Relaxed structures from a DFT study of these cases:
- Sn on Ga's site with added F near the interface of amorphous SiO2 on amorphous InGaZnO4 (model 2)
- Sn on Ga's site near the interface of amorphous SiO2 on amorphous InGaZnO4 (model 2)

They can include metastable forms and reference structures, such as a clean host or a free molecule. Learned potentials proposed many of the starting structures, and made any amorphous part.

A periodic cell (FGa19In20O150Si35SnZn20, charge +1, net moment 1 μB), relaxed in r2SCAN:
246
Lattice="11 0 0 0 11 0 0 0 26.7144" pbc="T T T"
In 8.39 5.739 0.052
In 0.041 9.024 0.077
Zn 9.039 1.179 0.231
O 7.003 1.428 0.161
O 3.546 9.04 0.158
O 7.26 3.921 0.538
Zn 10.746 3.518 0.609
O 6.716 6.88 0.735
Zn 5.899 0.135 0.934
O 6.819 9.458 0.904
O 9.761 10.572 1.049
Ga 2.577 10.5 1.117
Zn 2.69 7.54 1.233
O 9.783 7.849 1.325
Zn 2.371 2.535 1.699
O 3.977 6.213 1.698
O 4.262 0.03 1.811
O 9.572 2.396 1.799
O 1.481 9.163 1.836
O 1.045 4.053 2.013
O 9.109 5.329 2.059
O 1.653 0.833 2.184
Zn 10.738 6.553 2.344
In 8.486 9.201 2.274
Zn 10.605 0.718 2.474
In 7.92 3.423 2.575
In 5.738 6.646 2.583
O 1.52 6.817 2.939
O 3.523 3.285 2.986
In 2.851 5.218 3.185
O 6.633 2.003 3.396
O 7.496 7.624 3.428
Ga 4.622 10.226 3.465
O 9.041 10.818 3.522
O 6.783 5.057 3.605
Ga 1.691 8.558 3.651
O 3.598 8.72 3.726
In 0.094 3.573 3.79
Ga 8.531 5.971 3.802
O 6.441 10.18 3.765
Zn 4.825 2.36 3.999
O 0.165 1.581 4.229
Zn 1.954 0.809 4.317
O 9.177 4.042 4.373
O 4.453 6.21 4.441
O 10.105 6.715 4.405
O 3.913 0.578 4.514
Ga 7.344 0.688 4.495
O 0.947 9.971 4.638
O 1.573 4.618 5.063
Zn 6.962 8.65 5.112
Zn 10.064 10.952 5.197
Ga 5.778 5.115 5.292
Ga 3.777 7.658 5.504
O 4.619 3.595 5.606
O 1.862 7.733 5.557
O 8.692 1.308 5.662
O 6.698 6.759 6.044
O 5.099 8.963 5.972
O 8.493 9.531 5.971
Ga 2.797 3.598 6.115
In 0.293 6.31 6.112
O 6.247 0.92 6.217
O 2.341 1.79 6.227
O 7.098 4.241 6.34
In 9.079 3.264 6.401
Ga 1.147 9.444 6.474
In 4.39 10.978 6.51
O 0.018 10.954 6.913
O 9.607 5.32 7.047
Zn 6.143 2.71 7.14
O 4.054 6.622 7.123
Ga 7.843 5.872 7.197
O 2.746 9.834 7.258
Zn 7.917 0.483 7.366
Ga 0.888 1.494 7.393
O 10.918 3.042 7.404
O 10.938 8.313 7.448
Zn 5.663 7.711 7.514
Ga 9.133 8.885 7.549
O 2.827 4.071 7.882
O 8.044 2.354 8.106
O 1.086 6.081 8.2
O 8.28 7.453 8.3
Ga 2.968 5.897 8.406
O 4.461 0.568 8.546
O 8.428 10.173 8.724
Zn 3.362 2.4 8.798
Zn 0.063 4.47 8.753
O 5.377 3.014 8.879
O 7.111 5.436 8.86
O 5.458 8.761 9.031
O 1.663 1.408 9.059
In 3.542 9.682 9.185
Ga 0.658 7.792 9.259
Ga 5.679 4.639 9.6
O 2.626 7.672 9.565
Ga 8.577 2.706 9.831
Ga 8.67 6.199 9.813
O 4.047 5.457 10.005
O 0.572 9.572 10.019
Zn 9.892 10.582 10
O 9.976 1.535 10.111
O 9.438 4.416 10.095
O 10.302 7.071 10.252
In 7.035 8.933 10.328
In 5.33 1.23 10.39
Ga 0.711 2.047 10.488
O 1.084 3.884 10.699
O 3.676 2.437 10.803
O 7.283 2.043 10.999
O 3.511 10.614 11.025
F 6.662 4.651 11.185
O 7.822 7.114 11.204
Ga 3.559 7.183 11.206
O 6.103 10.534 11.405
O 8.762 9.759 11.467
Sn 3.066 4.075 11.631
O 5.233 7.799 11.808
In 1.562 10.215 11.774
Zn 10.662 4.757 11.893
O 0.871 1.186 12.082
O 2.625 5.938 12.214
In 9.578 7.981 12.316
O 2.679 8.429 12.338
In 7.692 0.459 12.392
O 4.821 4.521 12.797
In 6.557 6.423 12.837
In 4.393 9.676 12.767
O 10.684 6.356 12.9
Zn 6.449 3.46 12.966
Zn 1.36 7.177 13.293
O 0.278 9.117 13.349
O 2.297 3.633 13.408
O 6.171 1.68 13.465
O 10.144 3.543 13.519
O 7.803 4.783 13.592
O 9.03 0.773 13.816
O 2.393 10.608 13.808
In 0.799 2.219 13.883
O 8.027 7.679 13.862
In 3.499 5.198 14.298
O 5.441 10.414 14.333
Si 8.998 4.143 14.538
O 5.221 6.567 14.489
Si 1.117 9.95 14.521
Si 5.53 0.953 14.793
O 0.144 0.16 15.032
Si 9.507 0.05 15.149
O 2.206 6.656 15.09
O 4.122 1.679 15.172
O 8.956 9.56 15.322
O 8.154 3.031 15.37
Si 8.126 8.19 15.403
O 1.573 2.541 15.709
O 9.723 5.013 15.722
O 1.412 9.028 15.807
Si 5.276 7.431 15.865
O 4.001 8.426 15.886
O 6.622 8.28 16.011
O 6.517 1.146 16.078
Si 3.098 2.493 16.111
Si 2.49 7.878 16.14
O 3.789 4.079 16.178
O 9.126 0.855 16.485
Si 7.896 1.893 16.488
O 8.919 7.294 16.471
O 5.051 6.296 17.017
Si 9.341 5.864 17.06
Si 4.587 4.816 17.45
O 3.115 1.966 17.627
O 2.4 7.501 17.693
O 5.845 3.923 17.838
O 8.131 5.154 17.871
O 7.924 2.498 17.981
O 10.501 6.131 18.163
O 0.711 0.78 18.42
Si 7.327 3.901 18.491
O 3.593 4.859 18.696
Si 1.992 1.771 18.767
O 1.371 3.181 19.258
Si 2.48 7.911 19.255
O 9.866 9.76 19.282
O 2.9 9.45 19.492
Si 10.824 0.062 19.586
Si 10.781 6.511 19.725
O 2.888 1.081 19.934
O 1.044 7.507 19.854
O 7.306 3.935 20.1
O 3.574 7.057 20.066
Si 3.738 5.467 20.198
O 9.861 1.124 20.369
O 9.602 7.394 20.43
O 0.054 5.107 20.513
Si 2.525 10.632 20.541
Si 9.258 8.97 20.611
Si 1.211 3.973 20.66
O 0.927 10.582 20.688
O 5.19 5.266 20.809
O 7.665 9.048 20.977
O 2.589 4.737 21.061
Si 6.465 4.481 21.373
Si 9.368 0.568 21.819
O 0.957 2.831 21.783
O 9.79 9.951 21.857
O 7.748 0.526 21.952
O 3.18 10.524 21.988
O 7.35 5.498 22.238
Si 7.218 9.995 22.244
O 5.895 3.252 22.259
O 5.627 9.859 22.343
O 10.034 1.48 22.974
Si 4.387 10.617 23.028
Si 0.457 2.234 23.185
O 4.883 1.104 23.407
O 9.622 4.958 23.401
O 8.876 7.386 23.395
Si 8.274 5.871 23.504
Si 5.325 2.632 23.613
O 7.814 9.687 23.736
O 1.389 1.193 24.04
O 3.973 3.372 24.192
O 0.484 3.456 24.236
O 0.946 5.993 24.29
Si 8.878 8.658 24.397
O 3.873 9.917 24.387
Si 10.786 4.873 24.49
O 6.476 2.81 24.759
O 3.227 7.339 24.822
O 7.545 5.62 24.898
O 10.291 9.224 24.885
Si 2.064 6.361 25.399
Si 4.01 8.656 25.372
O 5.596 8.326 25.452
Si 1.218 1.252 25.661
Si 3.478 3.516 25.719
O 8.185 8.14 25.808
O 2.759 4.947 25.934
O 10.239 4.895 26.044
O 10.803 1.819 26.215
O 2.397 2.346 26.262
O 1.539 10.796 26.294
Si 6.378 2.887 26.373
Si 6.752 8.226 26.541
O 1.313 7.142 26.606
O 4.773 3.161 26.681

A periodic cell (FGa19In20O150Si35SnZn20, charge +2), relaxed in r2SCAN:
246
Lattice="11 0 0 0 11 0 0 0 26.7144" pbc="T T T"
In 8.385 5.748 0.048
In 0.025 9.038 0.066
Zn 9.033 1.175 0.21
O 7.003 1.445 0.156
O 3.539 9.022 0.171
O 7.248 3.938 0.542
Zn 10.744 3.524 0.594
O 6.716 6.889 0.747
Zn 5.896 0.146 0.909
O 6.813 9.467 0.902
O 9.759 10.575 1.04
Ga 2.578 10.502 1.11
Zn 2.672 7.546 1.239
O 9.774 7.866 1.331
Zn 2.364 2.534 1.681
O 3.967 6.221 1.696
O 4.26 0.038 1.791
O 9.568 2.409 1.793
O 1.472 9.173 1.835
O 1.046 4.056 2.003
O 9.11 5.34 2.056
O 1.655 0.831 2.198
Zn 10.731 6.566 2.331
In 8.473 9.216 2.278
Zn 10.574 0.732 2.458
In 7.905 3.43 2.564
In 5.735 6.648 2.586
O 1.523 6.832 2.91
O 3.508 3.273 2.983
In 2.843 5.213 3.173
O 6.628 1.997 3.377
O 7.494 7.625 3.443
Ga 4.612 10.226 3.442
O 8.999 10.833 3.532
O 6.776 5.06 3.616
Ga 1.677 8.572 3.652
O 3.584 8.725 3.717
In 0.07 3.589 3.769
Ga 8.53 5.975 3.803
O 6.42 10.162 3.76
Zn 4.827 2.355 3.986
O 0.153 1.595 4.216
Zn 1.948 0.838 4.304
Ga 7.359 0.669 4.449
O 9.155 4.047 4.362
O 4.445 6.208 4.437
O 10.119 6.72 4.379
O 3.901 0.577 4.498
O 0.93 9.99 4.634
O 1.566 4.632 5.036
Zn 6.946 8.643 5.123
Zn 10.075 10.975 5.167
Ga 5.772 5.119 5.302
O 1.846 7.745 5.539
Ga 3.762 7.655 5.491
O 4.614 3.589 5.592
O 8.692 1.312 5.65
O 5.082 8.952 5.973
O 8.444 9.543 6.021
Ga 2.788 3.604 6.077
In 0.278 6.315 6.106
O 6.685 6.759 6.075
O 6.248 0.915 6.184
O 2.304 1.802 6.18
In 9.052 3.278 6.391
O 7.071 4.245 6.381
Ga 1.138 9.46 6.469
In 4.399 10.965 6.483
O 10.995 10.963 6.902
O 9.575 5.337 6.988
Zn 6.13 2.685 7.143
O 4.027 6.619 7.113
Ga 7.814 5.865 7.246
O 2.74 9.853 7.243
Zn 7.917 0.423 7.316
Ga 0.856 1.517 7.357
O 10.887 3.059 7.387
Zn 5.631 7.697 7.526
O 10.946 8.326 7.452
Ga 9.137 8.868 7.56
O 2.814 4.055 7.85
O 7.995 2.295 8.074
O 1.073 6.089 8.192
O 8.33 7.425 8.333
Ga 2.942 5.881 8.386
O 4.453 0.596 8.518
O 8.431 10.156 8.74
Zn 3.339 2.39 8.764
Zn 0.038 4.482 8.767
O 5.366 3.032 8.889
O 7.032 5.506 8.923
O 1.623 1.42 9.026
O 5.476 8.782 9.024
In 3.555 9.691 9.159
Ga 0.692 7.813 9.255
Ga 5.628 4.662 9.625
O 2.647 7.692 9.556
Ga 8.539 2.735 9.783
Ga 8.714 6.2 9.835
O 9.362 4.425 9.911
O 3.98 5.453 9.993
O 0.603 9.599 10.012
Zn 9.919 10.601 9.975
O 9.925 1.554 10.124
O 10.343 7.117 10.277
In 7.077 8.975 10.307
In 5.328 1.259 10.381
Ga 0.663 2.076 10.449
O 1.047 3.916 10.619
O 3.615 2.422 10.747
O 7.249 2.15 11.001
O 3.563 10.632 11.002
Ga 3.639 7.185 11.171
O 7.897 7.16 11.211
F 6.296 4.831 11.379
O 6.165 10.594 11.386
O 8.805 9.809 11.468
Sn 2.987 4.032 11.626
In 1.612 10.258 11.747
O 5.305 7.84 11.785
O 0.876 1.203 12.038
Zn 0.087 4.683 12.327
O 2.798 5.949 12.266
In 9.675 8.043 12.267
O 2.745 8.456 12.29
In 7.778 0.553 12.353
In 4.469 9.703 12.731
O 10.834 6.448 12.875
In 6.693 6.551 12.861
O 4.478 3.954 13.04
Zn 6.333 3.473 13.114
O 1.748 3.861 13.219
Zn 1.494 7.269 13.284
O 0.346 9.153 13.338
O 6.303 1.633 13.545
O 10.026 3.507 13.603
O 7.708 4.795 13.65
O 9.168 0.768 13.784
O 2.45 10.639 13.777
In 0.652 2.124 13.888
O 8.207 7.688 13.87
In 3.381 5.115 14.331
O 5.521 10.341 14.328
O 5.223 6.448 14.388
Si 1.196 9.967 14.513
Si 8.893 4.14 14.599
Si 5.638 0.862 14.835
O 0.212 0.155 15.065
O 2.186 6.631 15.109
Si 9.561 0.067 15.162
O 4.235 1.577 15.233
O 8.035 3.048 15.435
Si 8.198 8.194 15.419
O 8.951 9.612 15.384
O 1.725 2.57 15.524
O 9.653 5.031 15.74
Si 5.309 7.325 15.767
O 4.052 8.342 15.801
O 1.495 9.035 15.785
O 6.65 8.18 15.898
O 6.615 1.002 16.138
Si 3.18 2.42 16.098
Si 2.539 7.861 16.139
O 3.844 4.006 16.179
O 9.236 0.948 16.462
Si 7.92 1.873 16.541
O 8.962 7.332 16.532
O 5.101 6.219 16.941
Si 9.323 5.872 17.102
Si 4.62 4.768 17.447
O 3.06 1.905 17.605
O 2.466 7.523 17.695
O 5.852 3.87 17.898
O 8.105 5.156 17.894
O 7.955 2.476 18.03
O 10.498 6.094 18.192
O 0.686 0.762 18.426
Si 7.345 3.88 18.533
O 3.592 4.875 18.66
Si 1.965 1.75 18.775
O 1.361 3.173 19.249
Si 2.502 7.913 19.267
O 9.846 9.746 19.297
O 2.923 9.447 19.52
Si 10.809 0.043 19.601
Si 10.794 6.506 19.745
O 1.049 7.514 19.825
O 2.869 1.078 19.942
O 7.352 3.913 20.14
O 3.574 7.041 20.083
Si 3.75 5.45 20.177
O 9.856 1.113 20.382
O 0.086 5.112 20.54
O 9.614 7.384 20.454
Si 9.249 8.957 20.632
Si 2.52 10.629 20.56
Si 1.226 3.959 20.66
O 5.216 5.244 20.748
O 0.922 10.556 20.689
O 2.622 4.696 21.045
O 7.657 9.032 20.996
Si 6.47 4.474 21.377
Si 9.359 0.561 21.832
O 0.962 2.817 21.781
O 9.781 9.944 21.873
O 7.738 0.519 21.959
O 3.164 10.542 22.013
O 7.325 5.51 22.248
O 5.875 3.258 22.261
O 5.611 9.862 22.35
Si 7.202 9.992 22.252
O 10.028 1.476 22.982
Si 4.378 10.624 23.045
Si 0.451 2.232 23.183
O 4.88 1.107 23.431
O 9.605 4.96 23.4
O 8.866 7.389 23.4
Si 8.26 5.876 23.505
Si 5.313 2.64 23.618
O 7.794 9.687 23.749
O 1.388 1.197 24.043
O 3.959 3.379 24.195
O 0.473 3.458 24.231
O 0.934 5.997 24.289
Si 8.867 8.662 24.398
O 3.869 9.921 24.408
Si 10.775 4.875 24.483
O 6.467 2.832 24.76
O 3.216 7.338 24.826
O 7.531 5.628 24.902
O 10.284 9.23 24.875
Si 2.049 6.365 25.399
Si 4.005 8.649 25.376
O 5.589 8.319 25.46
Si 1.216 1.257 25.659
Si 3.47 3.526 25.721
O 8.184 8.141 25.815
O 2.741 4.952 25.943
O 10.23 4.9 26.039
O 10.802 1.821 26.218
O 2.392 2.351 26.27
O 1.539 10.803 26.298
Si 6.37 2.903 26.372
Si 6.75 8.229 26.545
O 1.299 7.15 26.608
O 4.764 3.171 26.686

A periodic cell (FGa19In20O150Si35SnZn20, charge +2), relaxed in r2SCAN:
246
Lattice="11 0 0 0 11 0 0 0 26.7144" pbc="T T T"
In 10.988 9.03 0.002
In 8.413 5.849 0.089
O 3.48 9.068 0.05
Zn 9.036 1.176 0.211
O 7.008 1.493 0.192
Zn 10.742 3.539 0.582
O 7.239 3.998 0.567
O 6.654 6.931 0.71
Zn 5.874 0.19 0.9
O 6.753 9.494 0.891
Ga 2.541 10.499 1.046
O 9.737 10.543 0.958
Zn 2.671 7.554 1.166
O 9.722 7.796 1.234
Zn 2.384 2.543 1.669
O 3.943 6.248 1.703
O 4.221 0.036 1.754
O 9.595 2.428 1.829
O 1.471 9.149 1.792
O 1.052 4.069 1.986
O 1.618 0.84 2.11
O 9.095 5.346 2.086
In 8.479 9.232 2.199
Zn 10.714 6.584 2.321
Zn 10.575 0.703 2.4
In 7.905 3.454 2.56
In 5.716 6.671 2.575
O 3.501 3.288 3.001
O 1.477 6.815 2.957
In 2.823 5.223 3.164
O 6.628 2.024 3.382
O 7.466 7.657 3.422
Ga 4.575 10.261 3.415
O 8.966 10.806 3.507
O 6.764 5.086 3.639
Ga 1.685 8.566 3.608
In 0.048 3.553 3.719
O 3.583 8.741 3.725
Ga 8.502 6.01 3.806
O 6.363 10.2 3.779
Zn 4.834 2.388 4.008
Zn 1.945 0.765 4.132
O 0.236 1.618 4.299
Ga 7.408 0.659 4.372
O 9.166 4.077 4.383
O 10.053 6.786 4.418
O 3.853 0.614 4.472
O 4.43 6.228 4.457
O 0.949 9.975 4.598
Zn 10.123 0.082 5.115
O 1.542 4.612 5.069
Zn 6.9 8.679 5.084
Ga 5.76 5.133 5.312
Ga 3.753 7.677 5.498
O 8.647 1.322 5.628
O 4.609 3.623 5.618
O 1.847 7.75 5.557
In 0.293 6.323 6.033
O 5.059 8.978 6.005
Ga 2.79 3.624 6.105
O 6.674 6.746 6.12
O 8.315 9.573 6.077
O 6.181 0.97 6.27
In 9.013 3.238 6.352
O 7.061 4.24 6.423
Ga 1.127 9.462 6.436
In 4.332 0.031 6.467
O 2.499 1.797 6.466
O 0.014 10.952 6.916
O 9.584 5.335 7.072
Zn 6.139 2.702 7.233
O 4.01 6.67 7.167
Zn 7.882 0.394 7.254
O 10.864 3.015 7.335
Ga 7.79 5.833 7.284
O 2.722 9.851 7.25
Ga 0.872 1.493 7.382
O 10.919 8.298 7.419
Zn 5.63 7.753 7.514
Ga 9.129 8.846 7.506
O 2.828 4.079 7.891
O 8.055 2.29 8.153
O 1.072 6.096 8.196
Ga 2.945 5.875 8.409
O 8.254 7.449 8.362
Zn 10.896 4.551 8.5
O 4.47 0.538 8.588
Zn 3.362 2.277 8.561
O 8.519 10.151 8.732
O 5.349 3.036 9.024
O 7.229 5.296 9.027
O 1.591 1.542 9.092
O 5.457 8.669 9.139
In 3.564 9.596 9.123
Ga 0.663 7.784 9.226
O 2.636 7.631 9.65
Ga 8.631 2.775 9.819
Ga 5.743 4.642 9.844
Ga 8.733 6.237 9.845
Zn 9.994 10.612 9.923
O 0.627 9.555 9.97
O 9.588 4.44 10.109
O 3.909 5.376 10.074
In 7.24 9.018 10.153
In 5.56 1.234 10.279
O 9.944 1.557 10.339
O 10.356 7.073 10.292
Ga 0.732 1.999 10.604
F 3.608 2.368 10.767
O 3.009 10.704 10.798
O 7.348 2.365 11.11
O 6.665 10.727 11.093
O 1.204 3.741 11.173
O 7.869 7.24 11.183
Ga 3.534 7.205 11.31
Sn 3.136 4.128 11.571
O 6 4.889 11.61
O 9.113 9.858 11.578
O 4.212 10.962 11.579
Zn 10.634 4.796 11.896
In 1.341 10.043 11.9
O 5.121 7.869 12.036
O 0.918 1.075 12.175
In 8.027 0.635 12.325
In 9.617 8.006 12.346
O 2.565 8.383 12.422
O 2.724 5.867 12.468
Zn 6.447 3.444 12.822
In 6.647 6.516 12.795
O 10.691 6.367 12.936
O 4.216 3.662 13.149
In 4.266 9.54 13.205
O 6.468 1.67 13.542
O 10.127 3.63 13.546
Zn 1.334 7.116 13.465
O 7.787 4.824 13.642
O 0.272 9.089 13.6
O 9.388 0.873 13.875
In 0.378 2.009 13.908
O 8.095 7.703 13.884
O 2.451 10.495 13.99
In 3.562 5.175 14.39
O 5.657 10.386 14.395
O 5.317 6.374 14.492
Si 8.974 4.227 14.576
O 1.998 3.002 14.721
Si 1.182 9.88 14.733
Si 5.73 0.935 14.813
O 4.268 1.565 15.168
O 2.191 6.533 15.223
O 0.256 0.124 15.286
Si 9.589 0.068 15.272
O 8.849 9.67 15.318
O 8.245 3.056 15.424
Si 8.149 8.22 15.419
O 9.72 5.103 15.74
O 4.035 8.286 15.748
Si 3.134 2.513 15.765
Si 5.331 7.292 15.845
O 6.637 8.182 16.005
O 1.466 8.93 15.993
O 6.62 1.173 16.164
O 3.901 3.986 16.184
Si 2.553 7.769 16.242
O 9.007 7.407 16.501
O 9.204 0.915 16.561
Si 7.973 1.958 16.567
O 5.059 6.216 17.023
O 2.451 1.935 17.08
Si 9.351 5.944 17.088
Si 4.625 4.732 17.492
O 2.604 7.447 17.793
O 5.892 3.892 17.943
O 8.105 5.255 17.87
O 8.045 2.591 18.04
O 10.523 6.142 18.18
O 0.473 0.718 18.308
Si 1.755 1.716 18.512
Si 7.396 3.969 18.556
O 3.563 4.788 18.673
O 1.257 3.112 19.158
O 9.819 9.679 19.295
Si 2.543 7.85 19.367
O 2.86 1.005 19.463
Si 10.739 0.006 19.572
O 3.005 9.368 19.612
Si 10.8 6.492 19.754
O 1.052 7.505 19.849
O 7.424 3.993 20.161
Si 3.715 5.322 20.213
O 3.545 6.917 20.199
O 9.8 1.076 20.357
Si 2.558 10.713 20.402
O 0.076 5.068 20.495
O 9.614 7.34 20.477
Si 1.163 3.86 20.599
Si 9.232 8.91 20.645
O 0.961 10.619 20.581
O 5.178 5.09 20.762
O 2.577 4.534 21.023
O 7.639 8.983 20.985
Si 6.481 4.428 21.412
O 0.876 2.714 21.701
Si 9.311 0.531 21.811
O 9.784 9.926 21.848
O 3.245 10.925 21.83
O 7.691 0.484 21.885
O 5.55 9.853 22.248
Si 7.145 9.968 22.206
O 5.955 3.152 22.258
O 7.228 5.508 22.317
O 9.958 1.45 22.967
Si 4.359 10.673 22.959
Si 0.388 2.202 23.146
O 9.552 4.983 23.388
O 8.789 7.408 23.372
O 4.984 1.046 23.544
Si 8.209 5.895 23.539
Si 5.378 2.603 23.646
O 7.742 9.707 23.701
O 1.338 1.191 24.008
O 0.421 3.46 24.147
O 4.001 3.344 24.166
O 3.726 9.845 24.191
O 0.91 5.98 24.25
Si 8.816 8.685 24.366
Si 10.736 4.874 24.456
O 6.514 2.874 24.783
O 3.208 7.303 24.773
O 10.251 9.216 24.809
O 7.53 5.668 24.959
Si 3.947 8.666 25.268
Si 2.034 6.344 25.354
O 5.546 8.407 25.393
Si 1.188 1.264 25.629
Si 3.475 3.508 25.683
O 8.123 8.211 25.789
O 2.734 4.929 25.884
O 10.213 4.899 26.018
O 10.785 1.854 26.194
O 2.394 2.335 26.22
O 1.488 10.799 26.244
Si 6.383 2.952 26.395
Si 6.681 8.275 26.509
O 1.29 7.133 26.564
O 4.762 3.183 26.671

A periodic cell (FGa19In20O150Si35SnZn20, charge +1, net moment 1 μB), relaxed in r2SCAN:
246
Lattice="11 0 0 0 11 0 0 0 26.7144" pbc="T T T"
In 10.976 9.024 0.005
O 3.464 9.066 0.044
In 8.416 5.856 0.102
Zn 9.024 1.163 0.215
O 6.993 1.49 0.18
Zn 10.719 3.526 0.588
O 7.223 4.002 0.566
O 6.65 6.94 0.7
Zn 5.871 0.205 0.941
O 6.747 9.505 0.888
O 9.73 10.531 0.961
Ga 2.525 10.499 1.05
Zn 2.654 7.55 1.169
O 9.696 7.772 1.213
Zn 2.364 2.53 1.68
O 3.931 6.235 1.673
O 4.206 0.029 1.758
O 9.557 2.409 1.801
O 1.438 9.147 1.773
O 1.031 4.052 1.986
O 1.611 0.83 2.118
O 9.081 5.328 2.084
In 8.465 9.219 2.205
Zn 10.691 6.574 2.326
Zn 10.563 0.703 2.408
In 7.883 3.435 2.562
In 5.699 6.655 2.561
O 1.467 6.813 2.923
O 3.515 3.29 2.966
In 2.813 5.215 3.147
O 6.601 1.996 3.363
O 7.45 7.641 3.416
Ga 4.549 10.249 3.423
O 8.94 10.796 3.506
O 6.74 5.07 3.633
Ga 1.646 8.567 3.596
In 0.043 3.574 3.747
O 3.546 8.731 3.686
Ga 8.478 5.991 3.804
O 6.341 10.181 3.768
Zn 4.81 2.373 4.015
Zn 1.93 0.785 4.179
O 0.199 1.618 4.261
Ga 7.379 0.641 4.377
O 9.139 4.071 4.377
O 4.409 6.221 4.423
O 10.039 6.772 4.392
O 3.844 0.6 4.484
O 0.909 9.986 4.58
Zn 10.099 0.099 5.11
O 1.534 4.615 5.062
Zn 6.863 8.656 5.083
Ga 5.722 5.124 5.309
Ga 3.705 7.659 5.46
O 1.807 7.757 5.516
O 8.62 1.327 5.618
O 4.577 3.614 5.607
In 0.265 6.32 6.029
O 5.01 8.958 5.968
Ga 2.766 3.615 6.12
O 6.621 6.738 6.118
O 8.261 9.575 6.078
O 6.163 0.955 6.279
O 2.431 1.786 6.396
In 8.983 3.244 6.354
O 7.023 4.23 6.423
Ga 1.08 9.466 6.414
In 4.321 0.004 6.492
O 10.977 10.961 6.921
O 9.535 5.35 7.072
O 3.946 6.608 7.108
O 2.679 9.845 7.217
Zn 7.876 0.393 7.256
Zn 6.12 2.687 7.25
O 10.844 3.025 7.325
Ga 7.736 5.83 7.287
Ga 0.855 1.502 7.385
O 10.876 8.278 7.371
Zn 5.508 7.735 7.495
Ga 9.093 8.834 7.49
O 2.824 4.045 7.913
O 8.054 2.285 8.145
O 1.048 6.076 8.161
Ga 2.928 5.853 8.424
O 8.167 7.475 8.363
Zn 10.857 4.555 8.502
O 4.431 0.519 8.614
Zn 3.384 2.276 8.628
O 8.52 10.133 8.742
O 7.211 5.301 9.032
O 1.592 1.532 9.089
O 5.366 2.996 9.054
O 5.274 8.68 9.098
Ga 0.66 7.763 9.185
In 3.348 9.647 9.161
O 2.61 7.555 9.629
Ga 8.637 2.777 9.807
Ga 8.704 6.251 9.849
O 0.769 9.572 9.837
Zn 10.064 10.592 9.829
Ga 5.741 4.613 9.866
In 7.088 8.944 10.005
O 9.571 4.458 10.116
O 3.925 5.35 10.095
O 10.312 7.139 10.245
In 5.609 1.152 10.307
O 9.953 1.551 10.324
Ga 0.74 1.998 10.613
F 3.627 2.346 10.81
O 2.983 10.735 10.889
O 7.376 2.323 11.102
O 6.827 10.642 11.101
O 1.189 3.744 11.174
O 7.859 7.319 11.175
Ga 3.5 7.204 11.306
Sn 3.125 4.118 11.594
O 6.117 4.884 11.608
O 4.261 10.914 11.568
O 9.616 10.016 11.705
Zn 10.625 4.792 11.902
In 1.194 10.036 11.917
O 5.091 7.845 12.047
O 0.947 1.101 12.198
In 8.197 0.647 12.27
In 9.613 8.037 12.321
O 2.515 8.408 12.374
O 2.701 5.871 12.49
Zn 6.461 3.429 12.836
In 6.655 6.529 12.8
O 10.679 6.387 12.897
O 4.27 3.719 13.156
In 4.235 9.531 13.203
O 6.525 1.641 13.525
Zn 1.311 7.142 13.488
O 10.132 3.64 13.562
O 7.789 4.846 13.696
O 0.329 9.021 13.742
O 9.42 0.921 13.933
In 0.406 2.031 13.928
O 8.106 7.743 13.875
O 2.481 10.497 14.036
In 3.577 5.223 14.39
O 5.633 10.373 14.401
O 5.337 6.411 14.516
Si 8.985 4.231 14.598
O 2.036 3.03 14.724
Si 5.766 0.922 14.789
Si 1.233 9.883 14.807
O 4.323 1.604 15.156
O 2.209 6.584 15.25
O 0.292 0.135 15.323
Si 9.63 0.082 15.305
O 8.883 9.686 15.34
Si 8.18 8.238 15.417
O 8.263 3.065 15.461
Si 3.182 2.538 15.755
O 9.76 5.093 15.759
O 4.074 8.303 15.819
Si 5.369 7.314 15.874
O 6.678 8.202 16.028
O 1.539 8.996 16.114
O 6.654 1.147 16.153
O 3.931 4.017 16.19
Si 2.588 7.792 16.293
O 9.033 7.401 16.491
O 9.231 0.915 16.603
Si 7.989 1.946 16.58
O 2.5 1.949 17.074
Si 9.377 5.945 17.09
O 5.121 6.23 17.054
Si 4.654 4.751 17.5
O 2.639 7.413 17.836
O 8.139 5.247 17.883
O 5.908 3.898 17.969
O 8.041 2.574 18.059
O 10.547 6.158 18.185
O 0.509 0.72 18.296
Si 1.791 1.72 18.496
Si 7.417 3.965 18.565
O 3.584 4.808 18.678
O 1.284 3.11 19.15
O 9.844 9.68 19.283
Si 2.564 7.845 19.397
O 2.889 1.003 19.454
Si 10.764 0.01 19.553
O 3.031 9.364 19.632
Si 10.821 6.497 19.758
O 1.067 7.518 19.873
O 7.451 3.996 20.172
Si 3.733 5.32 20.223
O 9.818 1.078 20.333
O 3.551 6.914 20.25
Si 2.578 10.719 20.4
O 0.103 5.069 20.491
O 9.628 7.343 20.476
Si 1.184 3.854 20.593
Si 9.248 8.915 20.632
O 0.98 10.625 20.571
O 5.199 5.087 20.761
O 2.601 4.515 21.027
O 7.653 8.989 20.964
Si 6.498 4.425 21.416
O 0.885 2.707 21.69
Si 9.32 0.538 21.785
O 9.796 9.935 21.831
O 3.257 10.942 21.83
O 7.699 0.49 21.85
O 5.559 9.858 22.23
Si 7.154 9.975 22.184
O 5.964 3.148 22.256
O 7.229 5.509 22.328
O 9.955 1.46 22.944
Si 4.372 10.675 22.956
Si 0.389 2.202 23.136
O 9.553 4.991 23.385
O 8.785 7.418 23.366
O 5.005 1.041 23.545
Si 8.213 5.903 23.546
Si 5.383 2.603 23.646
O 7.753 9.724 23.677
O 1.329 1.186 23.998
O 0.421 3.462 24.131
O 3.998 3.334 24.155
O 0.909 5.979 24.239
O 3.73 9.844 24.179
Si 8.814 8.697 24.36
Si 10.736 4.873 24.455
O 6.516 2.887 24.78
O 3.205 7.306 24.759
O 10.252 9.218 24.803
O 7.541 5.681 24.967
Si 2.032 6.345 25.344
Si 3.94 8.668 25.267
O 5.539 8.413 25.388
Si 1.179 1.262 25.623
Si 3.467 3.503 25.674
O 8.11 8.237 25.776
O 2.733 4.929 25.863
O 10.213 4.892 26.014
O 10.773 1.849 26.176
O 2.382 2.336 26.204
O 1.485 10.801 26.236
Si 6.376 2.952 26.394
O 1.284 7.132 26.548
Si 6.674 8.288 26.507
O 4.753 3.178 26.657
